Relaxed structures from a DFT study of Zr on W's site in free-standing monolayer 2H-WSe2

They can include metastable forms and reference structures, such as a clean host or a free molecule. Learned potentials proposed many of the starting structures, and made any amorphous part.

A slab (Se72W35Zr, charge +1, net moment 1 μB), relaxed in HSE06:
108
Lattice="19.7233 0 0 -9.8616 17.0809 0 0 0 19" pbc="T T F"
Se 6.583 1.901 7.837
Se 9.862 1.901 7.833
Se 13.141 1.9 7.838
Se 0 2.028 7.818
Se 8.221 4.745 7.838
Se 11.504 4.746 7.838
Se 14.786 4.75 7.838
Se -1.657 4.806 7.818
Se 1.658 4.806 7.817
Se 4.938 4.75 7.836
Se -3.292 7.605 7.835
Se 0.001 7.611 7.839
Se 3.293 7.605 7.835
Se 6.577 7.59 7.833
Se 9.862 7.589 7.838
Se 13.147 7.59 7.833
Se -4.921 10.426 7.835
Se -1.639 10.44 7.832
Se 1.64 10.441 7.832
Se 4.922 10.427 7.835
Se 8.217 10.43 7.837
Se 11.507 10.43 7.837
Se -6.527 13.242 7.818
Se 6.529 13.242 7.818
Se -3.27 13.275 7.839
Se 0.001 13.28 7.832
Se 3.271 13.275 7.839
Se -8.103 16.066 7.818
Se -4.869 16.113 7.818
Se -1.628 16.129 7.835
Se 1.63 16.129 7.836
Se 4.871 16.113 7.819
Se 8.106 16.066 7.819
Se 3.284 1.895 7.86
Se 16.44 1.895 7.86
Se 9.863 13.289 7.86
Zr 0.001 0 9.5
W 9.862 0.006 9.5
W 8.224 2.846 9.5
W 11.5 2.846 9.5
W 4.94 2.852 9.5
W 14.785 2.851 9.501
W -1.661 2.955 9.5
W 1.661 2.955 9.5
W -3.295 5.713 9.5
W 0.001 5.712 9.5
W 3.296 5.712 9.5
W 6.577 5.698 9.5
W 9.862 5.694 9.5
W 13.147 5.699 9.5
W 4.936 8.537 9.5
W 8.216 8.536 9.5
W 11.509 8.535 9.5
W 14.788 8.537 9.5
W -1.647 8.553 9.5
W 1.648 8.553 9.5
W -6.561 11.371 9.5
W -3.277 11.377 9.5
W 0.001 11.387 9.5
W 3.279 11.377 9.5
W 6.563 11.371 9.5
W 9.862 11.377 9.5
W -8.132 14.166 9.5
W -4.914 14.224 9.5
W -1.63 14.231 9.5
W 1.632 14.231 9.5
W 4.915 14.224 9.501
W 8.134 14.165 9.501
W -6.472 17.041 9.5
W 6.472 17.042 9.501
W -3.266 17.078 9.5
W 3.267 17.078 9.501
Se 3.284 1.895 11.14
Se 16.44 1.896 11.141
Se 9.863 13.289 11.141
Se 6.583 1.901 11.163
Se 9.862 1.901 11.167
Se 13.141 1.901 11.163
Se 0.001 2.028 11.182
Se 4.938 4.75 11.163
Se 8.221 4.745 11.162
Se 11.503 4.746 11.162
Se -1.657 4.806 11.182
Se 1.658 4.806 11.182
Se 14.786 4.75 11.163
Se -3.292 7.605 11.165
Se 0.001 7.611 11.161
Se 3.293 7.605 11.165
Se 6.577 7.59 11.167
Se 9.862 7.589 11.162
Se 13.147 7.59 11.167
Se -4.921 10.426 11.165
Se -1.639 10.44 11.168
Se 1.64 10.44 11.168
Se 4.922 10.426 11.165
Se 8.217 10.429 11.163
Se 11.507 10.429 11.163
Se -6.527 13.242 11.182
Se 6.529 13.242 11.183
Se -3.27 13.275 11.161
Se 0.001 13.28 11.168
Se 3.271 13.275 11.162
Se -8.103 16.066 11.182
Se -4.87 16.113 11.182
Se -1.628 16.129 11.165
Se 1.629 16.129 11.165
Se 4.871 16.113 11.183
Se 8.106 16.066 11.183

A slab (Se72W35Zr, net moment 2 μB), relaxed in HSE06:
108
Lattice="19.7233 0 0 -9.8616 17.0809 0 0 0 19" pbc="T T F"
Se 6.581 1.899 7.838
Se 9.862 1.899 7.836
Se 13.143 1.899 7.837
Se 0 2.019 7.828
Se 4.935 4.748 7.839
Se 8.219 4.745 7.84
Se 11.504 4.745 7.84
Se 14.789 4.748 7.839
Se -1.655 4.806 7.818
Se 1.656 4.807 7.818
Se -3.293 7.607 7.837
Se 0 7.612 7.839
Se 3.293 7.607 7.837
Se 6.577 7.591 7.837
Se 9.862 7.588 7.837
Se 13.147 7.591 7.837
Se -4.922 10.431 7.832
Se -1.641 10.441 7.835
Se 1.641 10.441 7.835
Se 4.923 10.431 7.832
Se 8.216 10.43 7.84
Se 11.508 10.43 7.84
Se -6.554 13.257 7.841
Se -3.275 13.274 7.837
Se 0 13.28 7.834
Se 3.275 13.274 7.837
Se 6.554 13.257 7.841
Se 9.862 13.271 7.837
Se -8.108 16.074 7.802
Se -4.873 16.111 7.82
Se -1.631 16.127 7.838
Se 1.631 16.127 7.838
Se 4.874 16.111 7.82
Se 8.109 16.075 7.802
Se 3.279 1.891 7.865
Se 16.444 1.891 7.865
W 9.862 0.002 9.501
W 4.94 2.849 9.5
W 8.222 2.845 9.501
W 11.502 2.845 9.501
W 14.784 2.849 9.5
W -1.655 2.956 9.5
W 1.655 2.957 9.5
W -3.293 5.714 9.5
W 0 5.716 9.5
W 3.294 5.714 9.5
W 6.575 5.696 9.501
W 9.862 5.694 9.501
W 13.149 5.696 9.501
W -4.934 8.543 9.501
W 4.934 8.543 9.501
W 8.22 8.533 9.501
W 11.504 8.533 9.501
W -1.647 8.552 9.501
W 1.647 8.552 9.501
W -6.557 11.365 9.501
W -3.283 11.379 9.501
W 0 11.388 9.501
W 3.283 11.379 9.501
W 6.557 11.365 9.501
W 9.862 11.38 9.5
W -4.908 14.227 9.5
W -1.634 14.227 9.501
W 1.635 14.227 9.501
W 4.908 14.227 9.5
W 8.205 14.188 9.5
W 11.519 14.187 9.5
W -6.482 17.029 9.5
W 6.484 17.03 9.5
Zr 9.863 17.035 9.499
W -3.268 17.078 9.501
W 3.268 17.079 9.5
Se 3.279 1.891 11.135
Se 16.444 1.891 11.135
Se 6.581 1.899 11.164
Se 9.862 1.899 11.165
Se 13.143 1.899 11.164
Se 0 2.018 11.172
Se 4.935 4.747 11.162
Se 8.219 4.745 11.161
Se 11.504 4.745 11.161
Se 14.789 4.748 11.162
Se -1.655 4.806 11.182
Se 1.656 4.806 11.182
Se -3.293 7.607 11.164
Se 0 7.612 11.162
Se 3.293 7.606 11.164
Se 6.577 7.591 11.164
Se 9.862 7.588 11.164
Se 13.147 7.591 11.164
Se -4.922 10.431 11.169
Se -1.641 10.441 11.166
Se 1.641 10.441 11.166
Se 4.923 10.431 11.169
Se 8.216 10.43 11.161
Se 11.508 10.43 11.161
Se -6.554 13.257 11.16
Se -3.275 13.274 11.164
Se 0 13.28 11.167
Se 3.275 13.274 11.164
Se 6.554 13.257 11.159
Se 9.862 13.271 11.164
Se -8.109 16.075 11.198
Se -4.873 16.111 11.181
Se -1.631 16.127 11.163
Se 1.631 16.127 11.163
Se 4.874 16.111 11.181
Se 8.11 16.075 11.198

A slab (Se72W35Zr), relaxed in HSE06:
108
Lattice="19.7233 0 0 -9.8616 17.0809 0 0 0 19" pbc="T T F"
Se 3.309 1.902 7.84
Se 6.588 1.9 7.847
Se 9.862 1.899 7.845
Se 13.148 1.899 7.844
Se -0.002 2.017 7.834
Se 8.223 4.746 7.846
Se 14.791 4.745 7.844
Se -1.653 4.825 7.811
Se 1.661 4.782 7.848
Se 4.939 4.752 7.849
Se -3.292 7.609 7.849
Se 0.005 7.614 7.845
Se 3.292 7.606 7.839
Se 9.862 7.587 7.846
Se 13.148 7.591 7.845
Se -4.923 10.434 7.841
Se -1.642 10.444 7.843
Se 1.639 10.44 7.846
Se 4.92 10.426 7.84
Se 8.215 10.427 7.849
Se 11.51 10.425 7.847
Se -6.559 13.261 7.849
Se -3.279 13.28 7.844
Se -0.005 13.281 7.843
Se 3.27 13.269 7.845
Se 6.551 13.251 7.848
Se 9.868 13.263 7.84
Se -8.114 16.072 7.757
Se -4.901 16.13 7.848
Se -1.636 16.127 7.841
Se 1.626 16.127 7.849
Se 4.857 16.1 7.812
Se 8.114 16.073 7.834
Se 16.467 1.88 7.882
Se 11.506 4.744 7.851
Se 6.577 7.59 7.85
W 3.322 0.015 9.503
W 6.6 -0.001 9.507
W 9.854 0.002 9.509
W 4.942 2.848 9.507
W 11.506 2.84 9.508
W 14.793 2.846 9.504
W 1.687 2.881 9.503
W 8.227 2.852 9.509
W -1.623 2.989 9.5
W -3.291 5.706 9.506
W -0.01 5.72 9.505
W 3.299 5.725 9.508
W 6.582 5.693 9.51
W 9.862 5.693 9.51
W 13.155 5.696 9.508
W 1.651 8.548 9.509
W 4.928 8.542 9.51
W 8.222 8.534 9.51
W 11.505 8.531 9.509
W 14.787 8.546 9.509
W -1.641 8.556 9.508
W -6.561 11.366 9.507
W -3.283 11.384 9.508
W -0.003 11.389 9.509
W 3.283 11.377 9.509
W 6.553 11.36 9.508
W 9.865 11.377 9.507
W -4.916 14.225 9.506
W -1.639 14.232 9.508
W 1.632 14.224 9.508
W 4.903 14.229 9.505
W 8.21 14.179 9.503
W 11.509 14.196 9.503
Zr -9.758 17.023 9.496
W 6.463 16.991 9.5
W 3.274 17.078 9.506
Se 16.47 1.878 11.12
Se 3.305 1.9 11.168
Se 6.586 1.899 11.169
Se 9.863 1.898 11.173
Se 13.152 1.898 11.168
Se -0.004 2.011 11.166
Se 8.222 4.746 11.174
Se 11.508 4.743 11.167
Se 14.794 4.742 11.168
Se -1.653 4.819 11.196
Se 1.659 4.778 11.163
Se 4.936 4.75 11.168
Se -3.292 7.607 11.166
Se 0.004 7.61 11.17
Se 3.291 7.605 11.179
Se 6.577 7.59 11.17
Se 9.863 7.587 11.174
Se 13.149 7.59 11.173
Se -4.924 10.435 11.175
Se -1.643 10.444 11.175
Se 1.64 10.44 11.172
Se 4.921 10.428 11.179
Se 8.216 10.43 11.168
Se 11.51 10.428 11.169
Se -6.561 13.263 11.162
Se -3.282 13.282 11.171
Se -0.005 13.282 11.175
Se 3.273 13.272 11.171
Se 6.553 13.255 11.163
Se 9.868 13.268 11.168
Se -8.118 16.074 11.243
Se -4.905 16.131 11.162
Se -1.637 16.127 11.175
Se 1.628 16.128 11.166
Se 4.862 16.102 11.196
Se 8.118 16.078 11.164

A slab (Se72W35Zr), relaxed in HSE06:
108
Lattice="19.7233 0 0 -9.8616 17.0809 0 0 0 19" pbc="T T F"
Se 6.581 1.899 7.837
Se 9.862 1.899 7.836
Se 13.142 1.899 7.839
Se 0 2.016 7.828
Se 4.935 4.748 7.839
Se 8.219 4.745 7.84
Se 11.504 4.745 7.84
Se 14.789 4.747 7.84
Se -1.655 4.806 7.819
Se 1.655 4.806 7.818
Se -3.293 7.606 7.837
Se 0 7.612 7.839
Se 3.293 7.607 7.837
Se 6.577 7.591 7.837
Se 9.862 7.588 7.837
Se 13.147 7.591 7.838
Se -4.922 10.43 7.833
Se -1.641 10.441 7.835
Se 1.641 10.441 7.835
Se 4.923 10.431 7.833
Se 8.216 10.43 7.84
Se 11.508 10.43 7.841
Se -6.553 13.257 7.841
Se -3.275 13.274 7.838
Se 0 13.28 7.835
Se 3.275 13.274 7.838
Se 6.554 13.257 7.842
Se 9.863 13.272 7.838
Se -8.108 16.074 7.802
Se -4.873 16.111 7.82
Se -1.63 16.127 7.838
Se 1.631 16.127 7.839
Se 4.873 16.111 7.823
Se 8.109 16.076 7.805
Se 3.28 1.89 7.865
Se 16.442 1.891 7.865
W 9.862 0.002 9.501
W 4.94 2.849 9.5
W 8.222 2.845 9.5
W 11.501 2.845 9.501
W 14.784 2.848 9.502
W -1.657 2.956 9.501
W 1.657 2.957 9.5
W -3.293 5.714 9.501
W 0.001 5.715 9.5
W 3.294 5.713 9.5
W 6.575 5.696 9.5
W 9.862 5.694 9.5
W 13.149 5.696 9.501
W -4.934 8.543 9.501
W 4.934 8.543 9.5
W 8.22 8.534 9.5
W 11.504 8.533 9.5
W -1.647 8.552 9.501
W 1.647 8.552 9.5
W -6.557 11.365 9.501
W -3.282 11.378 9.501
W 0 11.388 9.501
W 3.283 11.379 9.501
W 6.558 11.365 9.501
W 9.862 11.38 9.5
W -4.908 14.227 9.501
W -1.634 14.227 9.501
W 1.635 14.227 9.501
W 4.908 14.226 9.502
W 8.205 14.187 9.501
W 11.52 14.187 9.5
W -6.482 17.03 9.5
W 6.483 17.032 9.502
Zr 9.864 17.035 9.5
W -3.268 17.078 9.5
W 3.267 17.079 9.502
Se 3.28 1.89 11.135
Se 16.443 1.891 11.137
Se 6.58 1.899 11.163
Se 9.861 1.899 11.165
Se 13.142 1.899 11.165
Se 0.001 2.015 11.172
Se 4.935 4.747 11.161
Se 8.219 4.745 11.161
Se 11.504 4.745 11.161
Se 14.789 4.748 11.162
Se -1.655 4.806 11.182
Se 1.656 4.806 11.182
Se -3.292 7.607 11.164
Se 0 7.611 11.162
Se 3.293 7.606 11.164
Se 6.577 7.591 11.163
Se 9.862 7.588 11.164
Se 13.147 7.591 11.164
Se -4.922 10.43 11.169
Se -1.641 10.441 11.166
Se 1.641 10.441 11.166
Se 4.923 10.431 11.168
Se 8.216 10.43 11.161
Se 11.508 10.43 11.161
Se -6.553 13.256 11.16
Se -3.275 13.274 11.164
Se 0 13.28 11.167
Se 3.275 13.273 11.165
Se 6.555 13.257 11.16
Se 9.863 13.272 11.164
Se -8.107 16.075 11.198
Se -4.874 16.111 11.181
Se -1.631 16.127 11.163
Se 1.63 16.126 11.164
Se 4.873 16.111 11.181
Se 8.111 16.075 11.197

A slab (Se72W35Zr, charge +2, net moment 2 μB), relaxed in HSE06:
108
Lattice="19.7233 0 0 -9.8616 17.0809 0 0 0 19" pbc="T T F"
Se 6.585 1.899 7.836
Se 9.86 1.899 7.83
Se 13.142 1.902 7.837
Se -0.001 2.03 7.818
Se 4.937 4.748 7.835
Se 8.22 4.747 7.837
Se 11.506 4.745 7.837
Se 14.785 4.748 7.837
Se -1.656 4.811 7.813
Se 1.66 4.807 7.814
Se -3.29 7.604 7.835
Se 0 7.61 7.838
Se 3.294 7.606 7.835
Se 6.58 7.588 7.831
Se 9.861 7.588 7.837
Se 13.147 7.592 7.83
Se -4.922 10.426 7.834
Se -1.638 10.443 7.829
Se 1.642 10.439 7.83
Se 4.921 10.425 7.834
Se 8.218 10.431 7.834
Se 11.509 10.429 7.836
Se -6.527 13.244 7.815
Se 6.529 13.24 7.814
Se -3.268 13.274 7.839
Se -0.001 13.278 7.829
Se 3.271 13.276 7.838
Se -8.102 16.065 7.816
Se -4.871 16.111 7.815
Se -1.629 16.131 7.834
Se 1.631 16.128 7.835
Se 4.868 16.109 7.813
Se 8.103 16.067 7.818
Se 3.283 1.897 7.86
Se 16.448 1.891 7.86
Se 9.86 13.288 7.86
W 9.864 0.005 9.5
W 13.132 -0.001 9.5
W 8.226 2.848 9.5
W 11.496 2.843 9.5
W 14.791 2.847 9.5
W 4.943 2.851 9.5
W -1.658 2.966 9.5
W 1.658 2.958 9.5
W -3.296 5.709 9.5
W 0.003 5.709 9.5
W 3.297 5.712 9.5
W 6.574 5.697 9.5
W 9.864 5.692 9.5
W 13.148 5.703 9.5
W 4.94 8.535 9.5
W 8.215 8.539 9.5
W 11.508 8.533 9.5
W 14.789 8.535 9.5
W -1.647 8.558 9.5
W 1.647 8.553 9.5
W -6.561 11.375 9.5
W -3.279 11.374 9.5
W 0.003 11.385 9.5
W 3.278 11.378 9.5
W 6.563 11.37 9.5
W 9.863 11.374 9.5
W -8.132 14.164 9.5
W -4.914 14.224 9.5
W -1.628 14.233 9.5
W 1.627 14.228 9.5
W 4.919 14.223 9.5
W 8.129 14.166 9.5
W -6.47 17.041 9.5
W 6.464 17.034 9.5
Zr -9.856 17.078 9.5
W -3.27 17.075 9.5
Se 3.283 1.897 11.14
Se 16.448 1.891 11.14
Se 9.86 13.289 11.14
Se 6.585 1.899 11.164
Se 9.86 1.899 11.17
Se 13.142 1.902 11.163
Se -0.001 2.03 11.182
Se 4.937 4.748 11.166
Se 8.22 4.747 11.163
Se 11.506 4.745 11.162
Se 14.785 4.748 11.163
Se -1.656 4.811 11.187
Se 1.66 4.807 11.186
Se -3.29 7.604 11.165
Se -0.001 7.61 11.162
Se 3.294 7.606 11.166
Se 6.58 7.588 11.169
Se 9.861 7.588 11.163
Se 13.147 7.592 11.17
Se -4.922 10.426 11.166
Se -1.638 10.443 11.171
Se 1.642 10.439 11.17
Se 4.922 10.425 11.165
Se 8.218 10.431 11.166
Se 11.509 10.429 11.164
Se -6.527 13.244 11.185
Se 6.529 13.24 11.185
Se -3.268 13.274 11.161
Se -0.001 13.278 11.171
Se 3.271 13.276 11.162
Se -8.102 16.065 11.184
Se -4.871 16.111 11.185
Se -1.629 16.131 11.166
Se 1.631 16.128 11.165
Se 4.868 16.109 11.186
Se 8.103 16.067 11.181

A slab (Se72W35Zr, charge -1, net moment 1 μB), relaxed in r2SCAN+rVV10:
108
Lattice="19.7951 0 0 -9.8975 17.143 0 0 0 19" pbc="T T F"
Se 3.306 1.904 7.839
Se 6.605 1.904 7.836
Se 9.899 1.904 7.834
Se 13.197 1.903 7.834
Se -0.001 2.013 7.81
Se -1.657 4.817 7.818
Se 1.663 4.794 7.834
Se 4.952 4.765 7.836
Se 8.251 4.761 7.834
Se 11.549 4.76 7.836
Se 14.848 4.761 7.834
Se -3.3 7.632 7.834
Se 0.004 7.635 7.833
Se 3.302 7.63 7.829
Se 6.6 7.618 7.835
Se 9.899 7.616 7.834
Se 13.198 7.618 7.834
Se -4.94 10.471 7.83
Se -1.646 10.479 7.831
Se 1.647 10.477 7.832
Se 4.941 10.467 7.829
Se 8.247 10.471 7.836
Se 11.55 10.47 7.836
Se -6.578 13.309 7.835
Se -3.289 13.327 7.832
Se -0.001 13.329 7.831
Se 3.287 13.322 7.833
Se 6.577 13.305 7.834
Se 9.902 13.327 7.839
Se -8.15 16.134 7.776
Se 8.154 16.137 7.81
Se -4.918 16.184 7.835
Se -1.641 16.185 7.83
Se 1.638 16.185 7.834
Se 4.897 16.168 7.818
Se 16.514 1.894 7.863
W 1.676 2.899 9.5
W 4.954 2.857 9.499
W 8.253 2.858 9.499
W 11.548 2.853 9.499
W 14.846 2.857 9.499
W -1.642 2.955 9.5
W -3.303 5.732 9.499
W -0.002 5.738 9.499
W 3.308 5.739 9.499
W 6.603 5.714 9.499
W 9.899 5.713 9.499
W 13.201 5.715 9.499
W -4.948 8.574 9.499
W -1.647 8.582 9.499
W 1.654 8.579 9.499
W 4.947 8.572 9.499
W 8.25 8.567 9.499
W 11.549 8.566 9.499
W -6.582 11.411 9.499
W -3.292 11.424 9.499
W 0 11.428 9.499
W 3.295 11.42 9.499
W 6.581 11.408 9.499
W 9.9 11.423 9.499
W -8.224 14.248 9.5
W 8.225 14.242 9.5
W -4.931 14.275 9.499
W -1.642 14.281 9.499
W 1.642 14.278 9.499
W 4.927 14.275 9.499
Zr -9.848 17.114 9.501
W -6.554 17.141 9.5
W -3.276 17.137 9.499
W -0.003 17.141 9.499
W 3.282 17.137 9.499
W 6.517 17.086 9.5
Se 16.514 1.894 11.136
Se 3.306 1.904 11.16
Se 6.605 1.904 11.162
Se 9.899 1.904 11.164
Se 13.197 1.903 11.164
Se -0.001 2.013 11.189
Se -1.657 4.818 11.181
Se 1.663 4.795 11.165
Se 4.953 4.765 11.162
Se 8.251 4.761 11.164
Se 11.549 4.76 11.161
Se 14.847 4.762 11.164
Se -3.3 7.632 11.164
Se 0.004 7.635 11.166
Se 3.302 7.63 11.169
Se 6.6 7.618 11.163
Se 9.899 7.616 11.164
Se 13.198 7.618 11.164
Se -4.939 10.471 11.168
Se -1.646 10.479 11.167
Se 1.647 10.477 11.166
Se 4.941 10.467 11.169
Se 8.247 10.471 11.162
Se 11.551 10.47 11.163
Se -6.577 13.309 11.164
Se -3.289 13.327 11.166
Se -0.001 13.329 11.167
Se 3.287 13.321 11.166
Se 6.576 13.305 11.165
Se 9.902 13.327 11.16
Se -8.149 16.133 11.224
Se 8.153 16.136 11.19
Se -4.917 16.184 11.164
Se -1.641 16.185 11.168
Se 1.637 16.185 11.164
Se 4.896 16.168 11.181

A slab (Se72W35Zr, charge -1, net moment 1 μB), relaxed in HSE06:
108
Lattice="19.7233 0 0 -9.8616 17.0809 0 0 0 19" pbc="T T F"
Se 3.295 1.898 7.843
Se 6.581 1.898 7.84
Se 9.862 1.898 7.838
Se 13.148 1.897 7.839
Se -0.002 2.008 7.815
Se 4.934 4.749 7.841
Se 8.22 4.745 7.838
Se 11.507 4.744 7.841
Se 14.793 4.746 7.839
Se -1.651 4.804 7.82
Se 1.656 4.777 7.838
Se -3.29 7.606 7.839
Se 0.004 7.609 7.837
Se 3.29 7.603 7.834
Se 6.575 7.591 7.84
Se 9.862 7.589 7.838
Se 13.149 7.591 7.838
Se -4.923 10.434 7.835
Se -1.641 10.442 7.836
Se 1.64 10.44 7.837
Se 4.922 10.43 7.834
Se 8.216 10.433 7.841
Se 11.508 10.432 7.84
Se -6.555 13.262 7.839
Se -3.279 13.28 7.837
Se -0.002 13.281 7.836
Se 3.274 13.273 7.837
Se 6.553 13.258 7.838
Se 9.866 13.278 7.843
Se -8.12 16.075 7.778
Se -4.901 16.127 7.838
Se -1.636 16.127 7.835
Se 1.63 16.127 7.839
Se 4.876 16.109 7.82
Se 8.122 16.078 7.814
Se 16.455 1.887 7.871
W 3.332 -0.001 9.5
W 9.858 -0.001 9.5
W 4.937 2.848 9.5
W 8.223 2.849 9.5
W 11.506 2.843 9.5
W 14.789 2.849 9.5
W 1.674 2.889 9.5
W -1.636 2.953 9.5
W -3.291 5.712 9.5
W -0.004 5.719 9.5
W 3.295 5.718 9.5
W 6.578 5.694 9.5
W 9.862 5.693 9.5
W 13.152 5.695 9.5
W -4.932 8.544 9.5
W 1.648 8.549 9.5
W 4.928 8.542 9.5
W 8.219 8.536 9.5
W 11.506 8.535 9.5
W -1.642 8.552 9.5
W -6.56 11.371 9.5
W -3.281 11.384 9.5
W -0.001 11.388 9.5
W 3.282 11.379 9.5
W 6.557 11.368 9.5
W 9.863 11.381 9.5
W -8.196 14.196 9.5
W -4.915 14.225 9.5
W -1.638 14.231 9.5
W 1.635 14.227 9.5
W 4.907 14.225 9.5
W 8.197 14.187 9.5
W 6.487 17.02 9.5
Zr -9.81 17.051 9.5
W -3.265 17.076 9.5
W 3.269 17.075 9.5
Se 16.455 1.887 11.129
Se 3.295 1.898 11.157
Se 6.581 1.898 11.16
Se 9.862 1.898 11.162
Se 13.148 1.897 11.162
Se -0.001 2.007 11.186
Se 4.934 4.749 11.159
Se 8.22 4.745 11.162
Se 11.507 4.744 11.159
Se 14.793 4.746 11.162
Se -1.651 4.804 11.181
Se 1.656 4.777 11.162
Se -3.29 7.606 11.162
Se 0.004 7.609 11.163
Se 3.29 7.603 11.166
Se 6.575 7.591 11.16
Se 9.862 7.589 11.162
Se 13.149 7.591 11.162
Se -4.923 10.434 11.165
Se -1.641 10.442 11.165
Se 1.64 10.44 11.164
Se 4.922 10.43 11.166
Se 8.216 10.433 11.16
Se 11.508 10.432 11.16
Se -6.555 13.262 11.161
Se -3.279 13.28 11.163
Se -0.002 13.281 11.165
Se 3.274 13.273 11.163
Se 6.553 13.258 11.162
Se 9.866 13.278 11.157
Se -8.12 16.075 11.222
Se -4.901 16.127 11.162
Se -1.636 16.127 11.165
Se 1.63 16.127 11.162
Se 4.876 16.109 11.181
Se 8.122 16.078 11.185

A slab (Se72W35Zr, charge -2), relaxed in r2SCAN+rVV10:
108
Lattice="19.7951 0 0 -9.8975 17.143 0 0 0 19" pbc="T T F"
Se 3.295 1.901 7.847
Se 6.6 1.902 7.837
Se 9.898 1.902 7.836
Se 13.196 1.902 7.837
Se 16.501 1.901 7.847
Se 0.001 2.002 7.789
Se -1.656 4.791 7.831
Se 1.657 4.79 7.832
Se 4.948 4.763 7.837
Se 8.248 4.761 7.836
Se 11.548 4.761 7.836
Se 14.847 4.763 7.836
Se -3.298 7.629 7.831
Se 0 7.63 7.832
Se 3.298 7.628 7.832
Se 6.597 7.619 7.836
Se 9.897 7.619 7.835
Se 13.198 7.62 7.835
Se -4.939 10.471 7.831
Se -1.646 10.477 7.832
Se 1.647 10.477 7.832
Se 4.94 10.471 7.832
Se 8.246 10.476 7.837
Se 11.549 10.476 7.837
Se -6.576 13.312 7.832
Se -3.289 13.327 7.833
Se 0.001 13.329 7.832
Se 3.29 13.327 7.833
Se 6.577 13.312 7.833
Se 9.898 13.338 7.846
Se -8.162 16.141 7.79
Se 8.164 16.141 7.79
Se -4.919 16.181 7.831
Se -1.64 16.184 7.832
Se 1.642 16.184 7.832
Se 4.92 16.181 7.831
Zr 0.001 0 9.501
W -1.659 2.903 9.499
W 1.66 2.903 9.5
W 4.95 2.857 9.5
W 8.25 2.856 9.499
W 11.546 2.855 9.499
W 14.846 2.857 9.499
W -3.302 5.734 9.498
W 0 5.734 9.499
W 3.302 5.734 9.499
W 6.598 5.715 9.499
W 9.898 5.714 9.499
W 13.197 5.715 9.498
W -4.945 8.574 9.498
W -1.649 8.579 9.498
W 1.649 8.579 9.499
W 4.944 8.573 9.499
W 8.247 8.57 9.499
W 11.548 8.57 9.499
W -6.581 11.415 9.499
W -3.291 11.424 9.498
W 0.001 11.428 9.499
W 3.292 11.424 9.499
W 6.581 11.415 9.5
W 9.897 11.428 9.499
W -8.213 14.252 9.5
W -4.93 14.275 9.499
W -1.642 14.28 9.499
W 1.643 14.28 9.499
W 4.931 14.275 9.5
W 8.215 14.252 9.5
W -6.551 17.127 9.5
W -3.279 17.133 9.499
W 0 17.138 9.499
W 3.281 17.134 9.499
W 6.553 17.127 9.5
Se 3.295 1.901 11.153
Se 6.6 1.902 11.161
Se 9.898 1.903 11.162
Se 13.196 1.903 11.161
Se 16.501 1.902 11.152
Se 0 2.003 11.211
Se -1.657 4.791 11.167
Se 1.657 4.791 11.167
Se 4.948 4.763 11.162
Se 8.248 4.761 11.162
Se 11.548 4.761 11.161
Se 14.847 4.763 11.161
Se -3.299 7.629 11.165
Se 0 7.63 11.165
Se 3.298 7.628 11.166
Se 6.597 7.619 11.162
Se 9.898 7.619 11.162
Se 13.198 7.62 11.161
Se -4.939 10.471 11.166
Se -1.646 10.477 11.165
Se 1.646 10.477 11.166
Se 4.94 10.471 11.167
Se 8.246 10.475 11.161
Se 11.55 10.476 11.161
Se -6.576 13.312 11.167
Se -3.288 13.326 11.165
Se 0.001 13.328 11.166
Se 3.289 13.326 11.166
Se 6.577 13.312 11.167
Se 9.898 13.337 11.154
Se -8.161 16.14 11.211
Se 8.163 16.141 11.211
Se -4.918 16.181 11.168
Se -1.64 16.184 11.166
Se 1.641 16.184 11.166
Se 4.92 16.181 11.168
